Relaxed point defects in InP (P63mc)

Each is one defect in a periodic cell, named by the atoms that it adds and removes. Nearby atoms may have rearranged, and its site needn't be the most stable one. Unless it was free, the lattice is the bulk crystal's, which may come from another functional.

One interstitial F atom (FIn24P24, atomic moments summing to 0.5 μB), loosely relaxed in r2SCAN+rVV10:
49
Lattice="8.3101 0 -6.8196 -4.1551 7.1968 -6.8196 4.1551 7.1968 6.8196" pbc="T T T"
In 4.194 4.838 -10.198
In 1.988 8.361 -10.062
P 4.169 9.61 -10.133
P 4.143 4.809 -7.649
P 6.303 8.324 -7.561
P 1.971 8.349 -7.528
In 4.148 9.596 -7.026
In 2.041 5.95 -6.765
In 6.221 5.942 -6.733
In -0.054 9.612 -6.726
In 6.258 13.238 -6.739
F 8.102 2.172 -5.292
P 4.177 9.622 -4.375
P 4.207 2.412 -4.301
P -2.065 6.028 -4.292
P 8.313 9.642 -4.251
P 2.112 6.005 -4.224
P 6.248 6.007 -4.204
P 0.012 9.625 -4.197
P 6.259 13.226 -4.207
In 2.142 1.209 -3.475
In 0.007 4.837 -3.452
In 4.181 4.782 -3.382
In 2.14 8.437 -3.435
In 6.216 8.437 -3.432
In 4.178 11.975 -3.43
In 8.35 4.923 -3.3
In -1.967 8.351 -3.285
P 10.314 8.354 -0.969
P 2.136 1.169 -0.923
P -0.014 4.843 -0.898
P 2.088 8.4 -0.867
P 6.214 8.407 -0.866
P 4.134 11.976 -0.864
P 4.159 4.777 -0.838
P 8.325 4.903 -0.753
P -0.03 11.996 -0.831
In -0.016 2.375 -0.568
In 2.084 5.992 -0.044
In 6.205 6.021 0.03
In 0.021 9.595 0.029
In 4.149 9.593 0.007
In 8.305 9.595 -0.035
In 2.057 13.182 -0.024
P 2.095 5.991 2.503
P 6.235 5.997 2.574
P 4.177 9.607 2.563
In 2.063 8.383 3.313
In 4.154 4.832 3.445

One interstitial F atom (FIn48P48, charge -1), relaxed in r2SCAN+rVV10:
97
Lattice="0 0 13.6392 12.4652 7.1968 0 0 14.3935 0" pbc="T T T"
In 2.05 5.965 0.006
In 6.258 5.989 0.006
In 4.14 9.624 0.004
In 8.28 9.609 0.005
In 6.192 13.184 0.006
In 10.405 13.165 0.004
In 4.177 16.804 0.005
In 8.318 16.817 0.006
In 12.464 16.757 0.006
In 10.522 6.074 0.052
In 12.461 9.413 0.057
In 1.92 13.279 0.057
F 12.464 7.195 0.911
P 4.146 2.395 2.565
P 0.002 2.459 2.602
P 2.076 6.009 2.566
P 6.224 5.993 2.566
P 10.338 5.971 2.599
P 0.002 9.609 2.565
P 4.167 9.591 2.565
P 8.322 9.592 2.565
P 2.131 13.167 2.602
P 6.242 13.188 2.566
P 10.388 13.208 2.565
P 8.301 16.789 2.566
In 2.049 1.185 3.403
In 4.143 4.797 3.416
In 8.281 4.783 3.446
In 2.08 8.406 3.416
In 6.24 8.39 3.416
In 10.416 8.382 3.399
In -0.001 12.031 3.398
In 4.183 11.977 3.445
In 8.319 11.994 3.416
In 12.462 12.029 3.445
In 6.225 15.586 3.416
In 10.384 15.605 3.415
P 2.076 1.198 5.967
P 4.152 4.802 5.976
P 8.295 4.79 5.997
P 2.08 8.393 5.975
P 6.227 8.392 5.975
P 10.384 8.394 5.964
P 4.165 11.986 5.996
P 8.308 11.999 5.976
P 12.462 12.008 5.996
P 6.234 15.589 5.975
P 10.381 15.591 5.975
P 12.462 19.19 5.964
In 4.156 2.399 6.818
In 2.079 5.998 6.85
In 10.386 5.995 6.825
In 0 9.594 6.817
In 4.155 9.591 6.85
In 8.308 9.596 6.817
In 12.464 9.596 6.822
In 2.077 13.191 6.823
In 6.234 13.195 6.85
In 10.384 13.196 6.85
In 8.309 16.788 6.85
In 6.229 5.998 6.85
P -0.001 2.405 9.373
P 4.173 2.41 9.367
P 2.073 5.991 9.402
P 6.237 5.998 9.403
P 10.381 5.994 9.376
P 0.001 9.574 9.366
P 4.151 9.6 9.402
P 8.292 9.607 9.366
P 2.082 13.19 9.373
P 6.225 13.194 9.402
P 10.389 13.188 9.402
P 8.313 16.795 9.403
In 2.088 1.206 10.204
In 10.372 8.403 10.206
In 12.462 19.175 10.206
In 4.155 4.798 10.256
In 8.313 4.8 10.285
In 2.074 8.391 10.256
In 6.228 8.4 10.256
In 4.144 11.997 10.289
In 8.303 11.995 10.256
In 12.462 11.985 10.289
In 6.232 15.595 10.257
In 10.388 15.588 10.255
P 2.139 1.234 12.732
P 10.316 8.428 12.735
P 12.458 19.112 12.735
P 4.162 4.81 12.807
P 8.366 4.829 12.828
P 2.08 8.37 12.807
P 6.208 8.397 12.806
P 12.458 11.911 12.832
P 4.08 12.029 12.832
P 8.29 12.008 12.807
P 6.247 15.592 12.807
P 10.377 15.571 12.806

One interstitial F atom (FIn48P48, charge +1), loosely relaxed in r2SCAN+rVV10:
97
Lattice="0 0 13.6392 12.4652 7.1968 0 0 14.3935 0" pbc="T T T"
F 12.169 9.393 1.403
P 4.174 2.414 2.528
P 2.098 6.012 2.527
P 6.243 6.008 2.531
P 10.404 6.028 2.539
P 0.01 9.605 2.529
P 4.167 9.608 2.524
P 8.34 9.6 2.538
P 2.086 13.202 2.527
P 6.242 13.203 2.53
P 10.391 13.205 2.528
P 8.323 16.804 2.521
P 12.45 9.59 3.06
In 4.17 4.811 3.394
In 8.316 4.802 3.374
In 2.091 8.417 3.383
In 6.236 8.409 3.373
In 0.006 11.999 3.387
In 4.168 11.999 3.382
In 8.311 12.002 3.388
In 6.255 15.601 3.381
In 10.393 15.612 3.383
In 0.01 4.93 3.463
In 2.194 15.544 3.476
In 10.267 8.333 3.598
P 4.16 4.801 5.94
P 2.074 8.4 5.932
P 6.216 8.393 5.924
P 0.003 11.99 5.933
P 4.161 11.988 5.933
P 8.304 12 5.934
P 6.237 15.588 5.931
P 10.388 15.598 5.933
P 8.295 19.18 5.926
P 12.464 12.005 6.003
P 2.092 15.589 6.014
P 10.34 8.367 6.109
In 2.101 6.013 6.797
In 6.239 6.003 6.796
In 0.002 9.593 6.794
In 4.152 9.593 6.794
In 8.245 9.621 6.816
In 12.461 9.592 6.843
In 2.084 13.164 6.797
In 6.229 13.197 6.796
In 10.365 13.211 6.798
In 4.188 16.806 6.798
In 8.31 16.789 6.793
In 10.377 20.32 6.817
P 4.196 2.422 9.339
P 2.115 6.02 9.339
P 6.247 6.008 9.349
P 0.008 9.596 9.347
P 4.161 9.599 9.348
P 8.266 9.628 9.347
P 2.084 13.16 9.338
P 6.234 13.202 9.35
P 10.362 13.22 9.341
P 8.314 16.797 9.345
P 10.39 20.336 9.349
P 0.005 2.403 9.409
In 0.003 4.876 10.127
In 10.316 8.355 10.081
In 2.147 15.56 10.121
In 4.172 4.81 10.207
In 2.084 8.412 10.206
In 6.22 8.397 10.22
In 0.008 11.983 10.221
In 4.168 11.99 10.208
In 8.304 12.011 10.218
In 6.249 15.593 10.21
In 10.389 15.613 10.206
In 8.299 19.182 10.222
P 10.307 8.351 12.636
P 0.01 4.886 12.695
P 2.16 15.558 12.689
In 0.002 2.397 12.816
P 4.174 4.809 12.758
P 8.317 4.803 12.771
P 2.083 8.403 12.759
P 6.238 8.402 12.771
P 0 11.988 12.771
P 4.157 11.998 12.76
P 8.306 12.002 12.769
P 6.238 15.594 12.762
P 10.391 15.595 12.758
In 4.179 2.423 13.615
In 2.113 6.009 13.613
In 6.248 6.007 13.623
In 0.004 9.588 13.621
In 4.161 9.6 13.616
In 8.318 9.607 13.616
In 2.074 13.179 13.613
In 6.229 13.2 13.622
In 10.373 13.202 13.615
In 8.316 16.796 13.613
In 10.4 20.394 13.619
